Relaxed structures from a DFT study of Zn on Ta's site in Ta (Im-3m)

They can include metastable forms and reference structures, such as a clean host or a free molecule. Learned potentials proposed many of the starting structures, and made any amorphous part.

A periodic cell (Ta215Zn), relaxed in r2SCAN:
216
Lattice="-9.9163 9.9163 9.9163 9.9163 -9.9163 9.9163 9.9163 9.9163 -9.9163" pbc="T T T"
Ta 8.26 8.26 -8.26
Ta 6.609 6.609 -6.609
Ta 9.916 6.618 -6.618
Ta 6.618 9.916 -6.618
Ta 4.958 4.958 -4.958
Ta 8.267 4.96 -4.96
Ta 11.565 4.96 -4.96
Ta 4.96 8.267 -4.96
Ta 8.267 8.267 -4.97
Ta 4.96 11.565 -4.96
Ta 3.307 3.307 -3.307
Ta 6.607 3.303 -3.303
Ta 9.916 3.306 -3.306
Ta 13.226 3.303 -3.303
Ta 3.303 6.607 -3.303
Ta 6.614 6.614 -3.31
Ta 9.916 6.613 -3.308
Ta 3.306 9.916 -3.306
Ta 6.613 9.916 -3.308
Ta 3.303 13.226 -3.303
Ta 1.656 1.656 -1.656
Ta 8.263 1.654 -1.654
Ta 11.57 1.654 -1.654
Ta 8.263 4.958 -1.653
Ta 11.57 4.958 -1.653
Ta 1.654 8.263 -1.654
Ta 4.958 8.263 -1.653
Ta 8.263 8.263 -1.654
Ta 1.654 11.57 -1.654
Ta 4.958 11.57 -1.653
Ta 4.946 1.65 -1.65
Ta 14.887 1.65 -1.65
Ta 1.65 4.946 -1.65
Ta 4.956 4.956 -1.649
Ta 1.65 14.887 -1.65
Zn 0 0 0
Ta 3.312 0 0
Ta 6.623 0 0
Ta 9.916 0 0
Ta 13.21 0 0
Ta 16.52 0 0
Ta 0 3.312 0
Ta 3.298 3.298 0
Ta 6.608 3.304 0
Ta 9.916 3.307 0
Ta 13.225 3.304 0
Ta 0 6.623 0
Ta 3.304 6.608 0
Ta 6.611 6.611 0
Ta 9.916 6.61 0
Ta 0 9.916 0
Ta 3.307 9.916 0
Ta 6.61 9.916 0
Ta 0 13.21 0
Ta 3.304 13.225 0
Ta 0 16.52 0
Ta 4.946 -1.65 1.65
Ta 14.887 -1.65 1.65
Ta 4.946 1.65 1.65
Ta 14.887 1.65 1.65
Ta -1.65 4.946 1.65
Ta 1.65 4.946 1.65
Ta 4.956 4.956 1.649
Ta -1.65 14.887 1.65
Ta 1.65 14.887 1.65
Ta 1.656 -1.656 1.656
Ta 8.263 -1.654 1.654
Ta 11.57 -1.654 1.654
Ta -1.656 1.656 1.656
Ta 1.656 1.656 1.656
Ta 8.263 1.654 1.654
Ta 11.57 1.654 1.654
Ta 8.263 4.958 1.653
Ta 11.57 4.958 1.653
Ta -1.654 8.263 1.654
Ta 1.654 8.263 1.654
Ta 4.958 8.263 1.653
Ta 8.263 8.263 1.654
Ta -1.654 11.57 1.654
Ta 1.654 11.57 1.654
Ta 4.958 11.57 1.653
Ta 3.307 -3.307 3.307
Ta 6.607 -3.303 3.303
Ta 9.916 -3.306 3.306
Ta 13.226 -3.303 3.303
Ta 0 0 3.312
Ta 3.298 0 3.298
Ta 6.608 0 3.304
Ta 9.916 0 3.307
Ta 13.225 0 3.304
Ta -3.307 3.307 3.307
Ta 0 3.298 3.298
Ta 3.307 3.307 3.307
Ta 6.607 3.303 3.303
Ta 9.916 3.306 3.306
Ta 13.226 3.303 3.303
Ta -3.303 6.607 3.303
Ta 0 6.608 3.304
Ta 3.303 6.607 3.303
Ta 6.614 6.614 3.31
Ta 9.916 6.613 3.308
Ta -3.306 9.916 3.306
Ta 0 9.916 3.307
Ta 3.306 9.916 3.306
Ta 6.613 9.916 3.308
Ta -3.303 13.226 3.303
Ta 0 13.225 3.304
Ta 3.303 13.226 3.303
Ta 1.65 -1.65 4.946
Ta -1.65 1.65 4.946
Ta 1.65 1.65 4.946
Ta 4.958 -4.958 4.958
Ta 8.267 -4.96 4.96
Ta 11.565 -4.96 4.96
Ta 8.263 -1.653 4.958
Ta 11.57 -1.653 4.958
Ta 4.956 -1.649 4.956
Ta 4.956 1.649 4.956
Ta 8.263 1.653 4.958
Ta 11.57 1.653 4.958
Ta -4.958 4.958 4.958
Ta -1.649 4.956 4.956
Ta 1.649 4.956 4.956
Ta 4.958 4.958 4.958
Ta 8.267 4.96 4.96
Ta 11.565 4.96 4.96
Ta -4.96 8.267 4.96
Ta -1.653 8.263 4.958
Ta 1.653 8.263 4.958
Ta 4.96 8.267 4.96
Ta 8.267 8.267 4.97
Ta -4.96 11.565 4.96
Ta -1.653 11.57 4.958
Ta 1.653 11.57 4.958
Ta 4.96 11.565 4.96
Ta 6.609 -6.609 6.609
Ta 9.916 -6.618 6.618
Ta 3.303 -3.303 6.607
Ta 6.614 -3.31 6.614
Ta 9.916 -3.308 6.613
Ta 0 0 6.623
Ta 3.304 0 6.608
Ta 6.611 0 6.611
Ta 9.916 0 6.61
Ta -3.303 3.303 6.607
Ta 0 3.304 6.608
Ta 3.303 3.303 6.607
Ta 6.614 3.31 6.614
Ta 9.916 3.308 6.613
Ta -6.609 6.609 6.609
Ta -3.31 6.614 6.614
Ta 0 6.611 6.611
Ta 3.31 6.614 6.614
Ta 6.609 6.609 6.609
Ta 9.916 6.618 6.618
Ta -6.618 9.916 6.618
Ta -3.308 9.916 6.613
Ta 0 9.916 6.61
Ta 3.308 9.916 6.613
Ta 6.618 9.916 6.618
Ta 8.26 -8.26 8.26
Ta 4.96 -4.96 8.267
Ta 8.267 -4.97 8.267
Ta 1.654 -1.654 8.263
Ta 4.958 -1.653 8.263
Ta 8.263 -1.654 8.263
Ta -1.654 1.654 8.263
Ta 1.654 1.654 8.263
Ta 4.958 1.653 8.263
Ta 8.263 1.654 8.263
Ta -4.96 4.96 8.267
Ta -1.653 4.958 8.263
Ta 1.653 4.958 8.263
Ta 4.96 4.96 8.267
Ta 8.267 4.97 8.267
Ta -8.26 8.26 8.26
Ta -4.97 8.267 8.267
Ta -1.654 8.263 8.263
Ta 1.654 8.263 8.263
Ta 4.97 8.267 8.267
Ta 8.26 8.26 8.26
Ta 6.618 -6.618 9.916
Ta 3.306 -3.306 9.916
Ta 6.613 -3.308 9.916
Ta 0 0 9.916
Ta 3.307 0 9.916
Ta 6.61 0 9.916
Ta -3.306 3.306 9.916
Ta 0 3.307 9.916
Ta 3.306 3.306 9.916
Ta 6.613 3.308 9.916
Ta -6.618 6.618 9.916
Ta -3.308 6.613 9.916
Ta 0 6.61 9.916
Ta 3.308 6.613 9.916
Ta 6.618 6.618 9.916
Ta 4.96 -4.96 11.565
Ta 1.654 -1.654 11.57
Ta 4.958 -1.653 11.57
Ta -1.654 1.654 11.57
Ta 1.654 1.654 11.57
Ta 4.958 1.653 11.57
Ta -4.96 4.96 11.565
Ta -1.653 4.958 11.57
Ta 1.653 4.958 11.57
Ta 4.96 4.96 11.565
Ta 3.303 -3.303 13.226
Ta 0 0 13.21
Ta 3.304 0 13.225
Ta -3.303 3.303 13.226
Ta 0 3.304 13.225
Ta 3.303 3.303 13.226
Ta 1.65 -1.65 14.887
Ta -1.65 1.65 14.887
Ta 1.65 1.65 14.887
Ta 0 0 16.52
